Relaxed structures: amorphous SiO2/HfO2 with an oxide layer of 75% Dy and 25% P

Each slab has the added oxide between SiO2 below and HfO2 above. Learned potentials melted, quenched and relaxed it. DFT then relaxed only its middle, for up to 12 steps.

A slab (Dy6Hf24O110P2Si24), relaxed in r2SCAN:
166
Lattice="10.5 0 0 0 10.5 0 0 0 30" pbc="T T F"
O 0.204 5.249 5.451
O 2.096 7.242 5.584
O 9.776 2.42 5.705
O 10 7.893 5.806
O 7.37 8.236 5.789
O 7.091 1.838 5.851
O 4.869 7.239 5.92
O 8.949 10.359 5.915
Si 0.604 6.722 6.071
Si 8.625 1.405 6.337
Si 10.411 3.842 6.287
Si 3.409 7.758 6.429
Si 8.78 8.806 6.388
O 4.255 3.054 6.456
O 3.461 9.398 6.453
Si 6.324 7.329 6.641
Si 5.748 2.313 6.739
O 7.015 5.874 6.831
O 1.421 3.504 6.87
O 9.135 4.276 7.2
O 5.224 0.851 7.26
O 2.651 1.291 7.447
Si 2.862 2.906 7.377
Si 3.783 0.12 7.484
O 6.499 3.457 7.611
Si 7.624 4.631 7.655
O 0.657 6.54 7.689
O 3.221 7.095 7.907
O 8.755 1.414 7.98
O 8.639 8.682 8.036
O 6.136 8.044 8.105
Si 1.826 6.92 8.73
O 3.176 3.6 8.836
O 3.758 9.966 8.945
Si 7.291 8.768 8.995
O 7.843 4.937 9.218
O 7.026 10.352 9.243
Si 8.213 1.012 9.42
O 1.64 8.366 9.491
O 1.724 5.61 9.677
O 0.927 2.889 9.832
Si 2.076 4.06 9.948
Si 2.556 9.609 9.993
O 9.658 0.617 10.083
O 7.672 2.361 10.099
O 1.784 0.498 10.402
Si 7.984 3.918 10.527
O 7.602 8.123 10.464
Si 0.448 1.487 10.552
O 9.35 4.273 11.246
O 2.852 4.038 11.379
O 3.293 9.294 11.4
O 3.029 6.688 11.721
O 6.891 4.033 11.761
O 5.486 7.941 11.827
Si 7.104 7.978 12.024
O 0.158 1.843 12.055
Si 3.918 7.965 12.142
Dy 3.638 1.346 12.373
Si 3.298 5.241 12.448
O 5.544 0.448 12.488
O 4.918 5.374 12.571
O 7.732 6.827 12.945
Si 5.899 4.179 13.032
O 7.476 9.273 13.022
Dy 9.03 4.95 13.244
O 4.827 2.99 13.401
O 2.176 2.406 13.544
O 0.224 6.424 13.48
Si 0.572 2.054 13.603
Si 6.478 10.428 13.64
O 3.638 8.16 13.706
O 2.746 4.918 13.899
O 10.202 3.276 14.235
O 3.384 0.308 14.285
O 6.835 4.529 14.317
O 0.359 0.67 14.356
O 7.28 0.947 14.567
Si 3.963 9.366 14.702
O 5.614 9.467 14.793
P 0.17 6.725 14.962
Hf 3.475 3.466 15.083
Dy 7.833 7.982 15.306
O 9.981 8.062 15.273
O 9.735 5.612 15.562
O 1.538 6.652 15.674
Dy 1.648 0.484 15.994
O 1.972 2.734 16.135
O 3.2 9.085 16.086
O 5.446 2.517 16.165
O 4.335 4.919 16.183
Hf 6.304 4.457 16.392
Hf 7.084 1.394 16.5
Dy 10.393 3.638 16.459
O 7.993 3.162 16.581
O 7.684 9.623 16.71
O 7.312 6.336 16.753
O 10.184 1.286 16.912
Hf 2.223 6.538 17.552
Dy 4.221 9.589 17.914
O 2.579 0.534 18.047
O 1.287 4.887 18.126
O 5.936 0.487 18.17
O 0.935 7.793 18.203
P 9.819 1.438 18.399
O 8.33 1.044 18.525
O 6.231 4.66 18.474
O 3.614 7.609 18.566
O 9.987 2.935 18.688
O 6.151 8.061 18.726
Hf 7.586 9.519 18.731
Hf 7.598 6.258 18.822
O 0.145 0.555 19.295
O 8.85 8.079 19.299
O 9.197 5.347 19.433
Hf 2.211 0.856 19.928
O 4.081 2.43 19.873
Hf 0.419 4.412 19.938
Hf 0.289 7.986 20.039
Hf 5.154 4.137 20.135
O 4.034 10.112 20.077
Hf 5.558 1.016 20.158
Hf 4.811 7.448 20.225
O 3.953 5.718 20.265
O 1.467 2.714 20.555
O 6.589 2.712 20.618
O 1.164 6.242 20.562
O 6.499 6.209 20.558
O 1.493 9.496 20.603
O 6.831 9.925 20.575
O 0.15 0.917 22.232
O 5.399 0.916 22.233
O 0.15 4.415 22.23
O 5.399 4.416 22.235
O 0.149 7.921 22.231
O 5.4 7.915 22.231
O 2.678 0.92 22.427
O 7.928 0.913 22.432
O 2.678 4.419 22.428
O 7.926 4.412 22.428
O 2.677 7.921 22.424
O 7.927 7.917 22.43
Hf 1.564 2.669 22.715
Hf 6.812 2.663 22.718
Hf 1.563 6.17 22.712
Hf 6.813 6.165 22.717
Hf 1.561 9.67 22.713
Hf 6.813 9.665 22.718
Hf 4.147 0.917 23.818
Hf 9.401 0.915 23.82
Hf 4.149 4.418 23.82
Hf 9.4 4.414 23.816
Hf 4.147 7.918 23.815
Hf 9.4 7.918 23.818
O 0.195 2.669 24.188
O 3.002 2.67 24.244
O 5.444 2.665 24.192
O 8.253 2.666 24.245
O 0.196 6.17 24.185
O 3.003 6.17 24.239
O 5.446 6.169 24.191
O 8.255 6.164 24.24
O 0.191 9.67 24.188
O 2.997 9.669 24.243
O 5.438 9.665 24.186
O 8.248 9.666 24.251

A slab (Dy6Hf24O110P2Si24), relaxed in r2SCAN:
166
Lattice="10.5 0 0 0 10.5 0 0 0 29" pbc="T T F"
O 7.592 0.254 5.066
O 5.003 0.852 5.056
O 8.409 8.034 5.071
O 2.281 0.068 5.342
O 10.147 10.115 5.292
O 7.334 5.437 5.443
O 4.732 4.597 5.506
O 6.743 2.852 5.611
Si 8.635 9.6 5.593
Si 6.46 1.243 5.726
O 3.147 2.494 5.809
O 2.041 4.934 5.779
Si 3.574 0.929 5.854
O 9.927 5.965 5.876
Si 8.407 6.592 5.901
Si 6.264 4.363 6.061
Si 3.355 4.049 6.194
Si 0.918 10.482 6.24
Si 0.693 5.272 6.647
O 0.814 1.424 6.963
O 8.428 9.501 7.202
O 3.861 0.274 7.33
O 6.341 0.931 7.318
O 0.218 3.897 7.312
O 7.872 6.981 7.393
O 0.94 9.397 7.444
O 5.873 8.886 7.509
O 6.105 4.55 7.693
O 3.555 4.084 7.82
O 1.153 6.205 7.875
Si 7.405 8.448 7.898
Si 5.293 10.36 7.971
Si 0.314 2.493 8.053
O 9.287 2.164 8.446
Si 4.897 4.13 8.733
Si 0.28 9.361 8.922
O 10.241 7.865 9.224
O 9.52 10.28 9.326
O 1.183 2.416 9.445
O 5.192 2.676 9.37
Si 0.807 6.659 9.378
O 7.42 8.473 9.488
O 5.281 0.087 9.552
Si 8.926 1.22 9.694
O 1.546 9.765 9.823
O 4.973 5.128 10.012
O 7.427 1.414 10.183
O 0.177 5.409 10.205
O 2.041 7.279 10.233
Si 5.784 1.47 10.27
Si 2.174 8.761 10.949
Si 0.88 2.082 11.02
Si 7.054 8.198 11.026
O 9.795 1.573 11.053
O 5.67 7.323 11.217
O 3.644 9.076 11.388
Si 5.351 5.757 11.463
O 8.239 7.229 11.585
O 1.964 1.118 11.736
O 5.347 1.48 11.798
Si 0.311 4.967 11.751
O 6.896 9.567 11.833
O 0.812 3.439 11.908
O 1.209 9.102 12.25
O 6.692 5.229 12.277
O 4.016 5.406 12.373
O 1.506 5.853 12.403
O 9.396 5.078 12.524
Si 8.081 6.049 12.678
Dy 4.858 10.127 12.698
Si 1.476 0.058 12.945
Dy 8.476 0.442 13.076
P 2.789 5.648 13.32
O 0.172 0.825 13.461
O 9.124 9.107 13.778
O 2.946 6.918 14.097
O 2.626 10.407 14.117
O 2.446 4.496 14.249
O 8.112 6.674 14.174
O 6.484 10.278 14.291
O 8.549 2.137 14.511
Dy 0.119 2.611 14.905
Si 8.835 8.002 14.867
P 6.438 9.678 15.709
O 10.12 7.623 15.778
Dy 1.644 6.139 15.921
O 7.662 8.718 15.891
O 5.193 8.818 15.911
Dy 7.101 2.711 16.093
O 0.094 4.45 16.074
O 0.615 0.937 16.168
Hf 2.07 9.942 16.186
O 5.755 4.34 16.278
O 2.598 8.079 16.531
O 6.393 0.44 16.604
O 3.381 10.233 17.64
O 8.708 2.694 17.702
O 3.379 5.911 17.666
Hf 4.457 7.9 17.729
O 0.849 9.655 17.826
O 8.667 5.975 17.917
O 0.789 6.183 17.925
O 6.089 2.525 18.016
O 0.764 2.722 18.044
O 3.629 2.67 18.025
Hf 4.898 4.422 18.034
O 8.781 9.938 17.991
Hf 10.138 4.455 18.104
Dy 9.898 7.923 18.075
Hf 10.222 0.952 18.155
O 5.823 6.557 18.3
Hf 4.92 0.922 18.448
O 5.745 9.344 18.607
Hf 7.445 6.052 19.439
Hf 2.168 6.163 19.45
Hf 7.516 2.695 19.496
Hf 2.21 2.754 19.47
Hf 2.118 9.633 19.5
Hf 7.503 9.831 19.496
O 6.295 4.385 19.579
O 3.555 7.987 19.608
O 1.079 0.884 19.676
O 1.031 4.488 19.706
O 8.38 7.943 19.841
O 0.996 7.958 19.763
O 6.346 0.988 19.886
O 8.884 1.059 19.918
O 8.823 4.37 19.911
O 3.551 4.506 19.927
O 3.597 0.876 19.975
O 2.42 2.702 21.584
O 7.669 2.705 21.595
O 2.418 6.206 21.588
O 7.665 6.207 21.6
O 2.416 9.697 21.584
O 7.663 9.7 21.596
O 4.949 2.701 21.785
O 10.196 2.703 21.789
O 4.948 6.201 21.781
O 10.194 6.203 21.788
O 4.945 9.698 21.79
O 10.192 9.698 21.793
Hf 3.836 0.949 22.067
Hf 9.084 0.95 22.078
Hf 3.834 4.45 22.066
Hf 9.082 4.451 22.081
Hf 3.831 7.949 22.069
Hf 9.078 7.951 22.083
Hf 1.174 2.699 23.172
Hf 6.419 2.699 23.178
Hf 1.169 6.199 23.174
Hf 6.413 6.2 23.181
Hf 1.172 9.697 23.173
Hf 6.417 9.698 23.181
O 2.467 0.947 23.537
O 7.714 0.952 23.549
O 2.467 4.446 23.541
O 2.467 7.952 23.547
O 0.027 0.951 23.601
O 5.272 0.951 23.601
O 7.713 4.447 23.556
O 0.026 4.453 23.603
O 5.27 4.453 23.598
O 0.025 7.947 23.605
O 5.27 7.947 23.601
O 7.713 7.955 23.561

A slab (Dy6Hf24O110P2Si24), relaxed in r2SCAN:
166
Lattice="10.5 0 0 0 10.5 0 0 0 30" pbc="T T F"
O 1.678 7.81 5.398
O 2.26 10.498 5.631
O 1.025 2.388 5.84
O 1.518 5.007 5.896
O 9.948 6.637 5.863
O 4.038 8.484 6.05
O 7.526 5.428 6.169
Si 1.042 6.544 6.179
Si 2.509 8.99 6.156
Si 2.102 1.363 6.506
O 3.497 2.172 6.496
O 5.216 6.1 6.531
O 5.747 3.474 6.571
Si 0.705 3.779 6.615
O 9.637 4.157 6.589
O 5.687 0.768 6.656
Si 9.001 5.64 6.718
Si 6.244 4.941 7.016
Si 4.978 2.168 7.11
Si 4.938 7.596 7.059
O 6.199 8.6 7.331
O 2.074 9.091 7.709
O 1.365 6.654 7.778
Si 6.011 10.142 7.797
O 1.629 1.094 8.054
O 0.963 3.523 8.218
O 8.922 6.267 8.209
O 4.189 7.248 8.427
O 7.383 0.137 8.465
O 9.574 1.588 8.514
O 6.573 4.87 8.624
Si 1.471 7.997 8.704
O 4.911 2.234 8.753
O 4.709 10.22 8.823
Si 0.591 2.062 8.858
O 10.448 8.305 9.131
Si 8.236 1.189 9.333
O 7.275 2.468 9.474
Si 9.394 7.102 9.527
Si 4.419 1.11 9.747
Si 7.249 4.015 9.865
Si 4.08 7.437 10.023
O 2.487 7.891 10.034
O 8.045 7.858 10.023
O 8.851 4.205 10.127
O 0.651 1.629 10.405
O 3.135 1.836 10.512
O 5.375 8.355 10.508
O 10.152 6.202 10.696
O 8.579 0.605 10.795
O 5.561 1.024 10.874
O 4.328 6.103 10.951
Si 6.872 8.076 11.108
O 6.295 4.303 11.2
Si 1.757 2.346 11.315
Si 9.973 4.646 11.27
O 1.026 3.853 11.352
Si 5.583 5.619 11.897
O 6.776 6.709 11.942
O 7.354 9.223 12.144
Si 8.152 0.119 12.264
Si 5.437 1.073 12.457
O 9.223 4.368 12.643
O 1.973 1.546 12.752
O 4.374 10.364 12.807
O 6.992 1.16 12.914
O 4.483 2.181 13.224
O 9.312 0.327 13.316
Si 3.368 0.982 13.499
O 5.15 5.561 13.474
Dy 8.491 2.803 13.935
O 10.484 2.574 14.517
O 2.822 5.625 14.456
Dy 0.6 0.521 14.641
Si 4.336 6.34 14.702
O 4.052 7.903 14.722
O 2.809 0.343 14.827
O 0.344 5.441 15.035
O 6.348 2.88 15.094
O 0.814 9.043 15.546
P 1.784 5.45 15.558
O 8.701 3.798 15.886
Dy 10.081 7.358 15.997
O 7.743 1.062 16.102
O 4.932 5.892 16.139
P 6.415 1.812 16.199
Dy 2.902 9.004 16.178
Hf 0.082 3.337 16.334
O 1.994 4.166 16.325
Dy 6.829 4.813 16.312
O 5.139 0.985 16.36
O 1.785 6.69 16.512
O 0.977 1.472 16.577
O 8.185 6.542 16.601
O 6.439 2.622 17.586
O 10.159 7.714 18.199
O 3.221 7.83 18.238
O 3.081 10.406 18.171
O 10.151 2.629 18.252
O 10.277 5.211 18.263
Dy 8.387 1.182 18.437
O 3.096 2.442 18.392
O 6.604 5.208 18.422
O 6.555 7.72 18.448
O 10.208 10.449 18.404
O 6.481 0.042 18.511
Hf 4.751 1.212 18.521
Hf 1.347 1.304 18.582
O 3.151 5.301 18.578
Hf 8.332 6.621 18.647
Hf 1.444 6.499 18.741
Hf 4.851 6.591 18.764
O 5.022 2.747 19.919
O 8.268 2.82 19.926
Hf 3.128 3.816 19.91
Hf 10.099 3.926 19.879
Hf 3.115 9.185 19.898
Hf 6.619 9.169 19.928
Hf 10.134 9.172 19.902
Hf 6.635 3.931 20.003
O 1.315 2.78 20.104
O 1.394 7.997 20.087
O 8.414 8.053 20.073
O 4.811 8.011 20.214
O 1.439 0.042 20.33
O 4.704 0.082 20.312
O 8.414 5.337 20.327
O 8.386 0.007 20.37
O 1.319 5.291 20.38
O 4.923 5.306 20.398
O 3.116 4.157 22.037
O 6.619 4.157 22.038
O 10.119 4.159 22.04
O 3.118 9.408 22.026
O 6.615 9.41 22.026
O 10.118 9.413 22.024
O 3.117 1.434 22.22
O 6.617 1.434 22.224
O 10.117 1.438 22.222
O 3.118 6.681 22.231
O 6.619 6.682 22.23
O 10.118 6.684 22.22
Hf 1.367 0.319 22.508
Hf 4.866 0.318 22.506
Hf 8.367 0.321 22.507
Hf 1.367 5.567 22.521
Hf 4.868 5.567 22.522
Hf 8.368 5.567 22.522
Hf 3.118 2.9 23.616
Hf 6.617 2.9 23.618
Hf 10.118 2.9 23.62
Hf 3.118 8.156 23.613
Hf 6.619 8.156 23.612
Hf 10.118 8.155 23.607
O 1.367 1.75 24.038
O 4.866 1.751 24.036
O 8.367 1.751 24.04
O 1.369 4.193 23.993
O 4.866 4.193 23.991
O 8.366 4.193 23.994
O 1.363 7.006 24.042
O 4.868 7.006 24.045
O 8.371 7.007 24.042
O 1.366 9.446 23.978
O 4.866 9.447 23.98
O 8.364 9.446 23.976

A slab (Dy6Hf24O110P2Si24), relaxed in r2SCAN:
166
Lattice="10.5 0 0 0 10.5 0 0 0 30" pbc="T T F"
O 0.426 2.668 5.388
O 3.056 2.138 5.51
O 5.72 2.302 5.453
O 8.345 2.953 5.54
O 6.562 4.777 6.018
Si 6.883 3.196 6.148
Si 9.728 3.36 6.248
Si 4.426 1.811 6.301
Si 1.737 2.535 6.343
O 4.343 6.039 6.343
O 10.031 4.957 6.373
O 3.531 8.483 6.421
O 1.696 6.511 6.521
O 4.562 0.267 6.677
Si 3.181 6.99 6.923
O 1.871 3.975 7.112
Si 5.746 5.693 7.067
Si 0.891 5.282 7.213
O 1.403 1.349 7.419
Si 4.098 9.515 7.544
O 6.633 6.939 7.555
O 4.299 2.592 7.724
O 6.863 2.815 7.743
O 9.836 2.84 7.802
O 9.449 0.381 8.277
Si 0.095 1.511 8.375
O 5.412 4.876 8.428
O 5.341 8.984 8.433
Si 5.512 3.273 8.543
O 3.284 7.019 8.557
O 7.892 8.933 8.605
O 2.936 9.624 8.695
O 0.522 5.616 8.752
Si 6.588 8.017 8.759
Si 8.544 10.157 9.444
Si 2.712 8.235 9.495
O 1.204 7.794 9.798
O 0.595 1.682 9.887
O 7.388 0.651 10.098
O 5.372 2.908 10.059
Si 0.792 6.274 10.2
O 6.457 7.328 10.213
O 9.407 9.611 10.734
O 3.35 8.541 10.942
O 9.919 6.431 10.993
O 1.902 5.498 11.157
Si 1.19 1.591 11.378
O 2.494 0.621 11.453
Si 5.382 3.619 11.503
Si 6.77 0.757 11.624
O 6.011 5.106 11.581
Si 6.401 6.704 11.714
O 5.544 10.227 11.799
O 1.437 3.051 11.935
O 3.872 3.765 11.985
Si 2.608 9.567 11.971
O 6.31 2.369 12.15
Si 2.365 4.332 12.223
O 1.079 9.105 12.167
Si 10.129 9.866 12.167
O 0.013 0.955 12.329
Si 9.276 5.963 12.401
O 7.838 6.702 12.425
O 9.379 4.407 12.549
O 5.489 7.682 12.648
O 7.936 0.506 12.672
Si 5.162 9.238 13.077
Dy 8.319 2.727 13.291
O 3.541 9.443 13.282
O 10.106 6.686 13.635
O 9.576 9.173 13.564
O 2.283 4.727 13.785
O 7.077 4.195 14.431
O 5.815 9.79 14.426
P 10.047 7.936 14.542
O 4.638 4.521 14.818
O 8.663 1.594 14.945
O 0.912 8.114 15.141
Si 3.023 4.276 15.203
Dy 7.945 10.034 15.197
P 5.999 4.175 15.5
O 8.897 7.978 15.505
O 2.835 2.704 15.565
O 5.93 2.731 16.053
Dy 4.606 0.891 16.157
O 2.583 5.266 16.382
O 6.27 5.123 16.655
O 2.736 0.066 16.816
O 6.616 0.184 16.827
Dy 1.024 1.927 16.793
O 9.751 0.426 16.921
Dy 8.136 2.19 16.913
Dy 2.146 7.432 16.919
O 9.903 3.525 17.072
O 3.858 6.695 18.253
O 4.622 1.164 18.419
O 1.01 6.117 18.383
O 1.493 3.421 18.514
O 8.182 6.11 18.518
O 1.297 8.759 18.495
O 7.865 3.619 18.638
O 8.089 8.99 18.643
O 4.616 9.134 18.615
O 1.083 0.878 18.732
O 4.584 3.974 18.667
Hf 9.791 4.874 18.668
O 8.077 1.012 18.776
Hf 6.391 5.014 18.762
Hf 2.81 5.001 18.886
Hf 2.896 10.329 18.864
Hf 6.347 10.288 18.918
Hf 9.766 10.32 18.888
O 6.173 6.556 20.014
Hf 4.598 2.476 20.123
Hf 8.094 7.583 20.064
Hf 4.434 7.688 20.056
Hf 1.146 2.333 20.207
Hf 1.022 7.549 20.162
Hf 8.052 2.379 20.261
O 9.839 6.46 20.302
O 2.933 1.265 20.358
O 6.262 1.271 20.391
O 9.837 1.257 20.424
O 9.883 3.782 20.409
O 2.742 6.419 20.431
O 9.898 8.991 20.536
O 2.84 3.792 20.625
O 6.341 3.839 20.597
O 2.828 9.031 20.566
O 6.341 9.009 20.58
O 1.086 2.653 22.261
O 4.588 2.653 22.258
O 8.095 2.651 22.261
O 1.085 7.904 22.25
O 4.587 7.905 22.251
O 8.091 7.9 22.253
O 1.085 10.431 22.445
O 4.59 10.431 22.447
O 8.089 10.428 22.442
O 1.084 5.178 22.453
O 4.585 5.177 22.454
O 8.088 5.177 22.453
Hf 2.833 4.064 22.744
Hf 6.336 4.065 22.745
Hf 9.836 4.06 22.748
Hf 2.835 9.317 22.731
Hf 6.337 9.314 22.735
Hf 9.837 9.31 22.731
Hf 1.085 1.396 23.84
Hf 4.588 1.4 23.84
Hf 8.089 1.393 23.84
Hf 8.087 6.65 23.84
Hf 1.084 6.652 23.837
Hf 4.584 6.653 23.837
O 2.838 2.69 24.215
O 6.335 2.691 24.215
O 9.837 2.688 24.223
O 2.833 7.944 24.203
O 6.332 7.945 24.209
O 9.836 7.943 24.209
O 2.836 0.249 24.259
O 6.341 0.249 24.263
O 9.835 0.244 24.261
O 2.833 5.503 24.267
O 6.336 5.505 24.267
O 9.834 5.501 24.27

A slab (Dy6Hf24O110P2Si24), relaxed in r2SCAN:
166
Lattice="10.5 0 0 0 10.5 0 0 0 30" pbc="T T F"
O 8.34 2.939 5.462
O 9.342 5.638 5.701
O 2.795 9.296 5.892
O 4.373 0.968 6.05
O 0.24 7.899 6.025
O 0.444 3.66 6.06
Si 9.357 4.074 6.148
O 2.63 5.498 6.166
O 7.881 7.636 6.422
O 5.598 9.187 6.472
O 5.832 3.13 6.59
Si 9.432 7.019 6.569
Si 4.148 9.952 6.597
O 2.979 3.093 6.667
Si 1.805 4.212 6.792
O 5.072 6.774 6.759
Si 1.552 8.604 6.765
Si 4.413 2.364 6.898
Si 7.42 2.819 6.87
Si 6.339 7.835 7.036
Si 3.541 6.37 7.214
O 8.438 3.956 7.546
O 2.469 7.542 7.629
O 0.802 9.751 7.628
O 7.462 1.465 7.803
O 9.897 6.681 8.109
O 1.189 4.68 8.248
O 3.784 10.035 8.19
O 4.423 2.023 8.486
O 3.766 5.393 8.489
O 6.7 7.83 8.614
Si 0.62 0.262 8.868
O 9.77 1.144 8.854
O 1.883 1.278 8.868
Si 3.447 0.871 9.051
Si 0.252 5.694 9.109
Si 8.202 1.289 9.258
O 7.765 10.346 9.796
O 1.106 6.904 9.865
Si 3.935 5.452 10.108
O 0.676 9.664 10.124
O 9.75 5.071 10.233
Si 6.268 7.416 10.156
O 7.842 2.459 10.302
O 4.736 6.894 10.321
O 9.306 7.736 10.523
O 3.777 0.642 10.616
O 5.016 4.332 10.626
O 7.261 6.182 10.637
Si 0.396 8.157 10.626
O 2.596 5.026 10.915
Si 8.82 6.247 10.973
O 6.546 8.633 11.215
Si 7.458 9.97 11.337
O 1.677 1.614 11.912
Si 7.512 2.23 11.896
O 6.729 0.781 11.983
Si 3.212 1.173 12.042
O 8.873 9.919 12.131
Dy 1.526 3.66 12.165
Si 4.978 3.834 12.153
O 0.729 7.952 12.234
O 3.798 2.724 12.369
O 6.438 3.287 12.527
O 9.294 6.106 12.542
O 8.837 2.424 12.745
O 4.534 5.058 13.145
O 3.677 0.183 13.211
Si 10.179 7.299 13.27
Si 9.434 10.012 13.678
O 0.374 0.111 14.014
O 9.294 8.375 14.049
O 0.494 4.018 14.133
O 0.489 6.528 14.545
O 8.323 0.291 14.576
P 4.539 5.219 14.73
Si 3.91 10.365 14.809
Dy 8.601 2.523 14.889
P 0.027 5.067 15.136
O 3.294 5.989 15.115
O 5.791 6.008 15.056
O 5.431 9.977 15.146
O 4.567 3.831 15.31
O 9.007 5.048 15.27
O 2.873 9.187 15.272
O 3.435 1.185 15.668
Dy 1.284 0.364 15.972
Hf 7.114 10.275 16.128
O 6.992 1.905 16.155
O 10.169 1.957 16.227
Dy 1.986 7.432 16.202
O 7.71 8.439 16.321
Dy 7.387 6.389 16.415
O 0.66 5.061 16.52
O 0.368 8.985 16.557
Dy 5.02 2.406 16.941
O 6.197 4.358 17.667
O 8.456 0.061 17.935
O 5.788 10.381 17.858
O 8.642 3.759 18.029
O 3.323 7.123 18.006
O 5.905 7.165 18.031
O 3.103 10.082 17.97
Hf 9.648 1.906 18.142
O 3.53 3.845 18.091
O 0.647 7.001 18.121
O 8.675 6.899 18.16
Hf 9.876 8.766 18.248
O 0.589 0.531 18.434
Hf 4.704 5.476 18.488
Hf 4.635 8.844 18.459
Hf 10.07 5.225 18.564
O 0.565 3.278 18.735
O 6.135 2.061 19.236
Hf 7.125 0.241 19.531
Hf 7.235 3.71 19.515
Hf 2.111 -0.001 19.605
Hf 2.271 3.676 19.652
Hf 1.979 7.133 19.676
Hf 7.286 7.187 19.693
O 0.821 8.845 19.748
O 6.065 8.925 19.915
O 8.574 1.856 20.026
O 0.967 5.38 19.989
O 6.089 5.421 19.99
O 8.593 8.846 20.022
O 2.98 1.825 20.078
O 8.674 5.348 20.12
O 3.432 5.457 20.125
O 3.396 8.791 20.135
O 2.184 0.123 21.766
O 7.435 0.122 21.756
O 2.184 3.621 21.765
O 7.436 3.621 21.755
O 2.186 7.12 21.766
O 7.437 7.121 21.755
O 4.71 0.117 21.96
O 9.962 0.117 21.957
O 4.71 3.617 21.96
O 9.963 3.618 21.956
O 4.71 7.116 21.959
O 9.964 7.119 21.953
Hf 8.849 1.867 22.24
Hf 8.849 5.368 22.24
Hf 8.85 8.867 22.24
Hf 3.597 1.867 22.252
Hf 3.597 5.366 22.252
Hf 3.598 8.867 22.251
Hf 0.932 0.116 23.348
Hf 6.186 0.116 23.342
Hf 0.932 3.616 23.348
Hf 6.186 3.616 23.342
Hf 0.932 7.117 23.347
Hf 6.186 7.116 23.341
O 2.226 1.87 23.725
O 7.479 1.869 23.712
O 2.226 5.367 23.724
O 7.479 5.369 23.71
O 2.227 8.869 23.722
O 7.478 8.868 23.71
O 5.04 1.866 23.773
O 10.286 1.867 23.768
O 5.039 5.367 23.773
O 10.285 5.368 23.77
O 5.039 8.866 23.773
O 10.285 8.866 23.77
